Relaxed crystal structures

SiC (P63mc), relaxed in HSEsol:
{"group": "P6_3mc", "cell": {"a": 3.063, "c": 10.02}, "sites": [["Si", "2a", 0, 0, 0], ["Si", "2b", "1/3", "2/3", 0.2501], ["C", "2a", 0, 0, 0.1875], ["C", "2b", "1/3", "2/3", 0.4382]]}
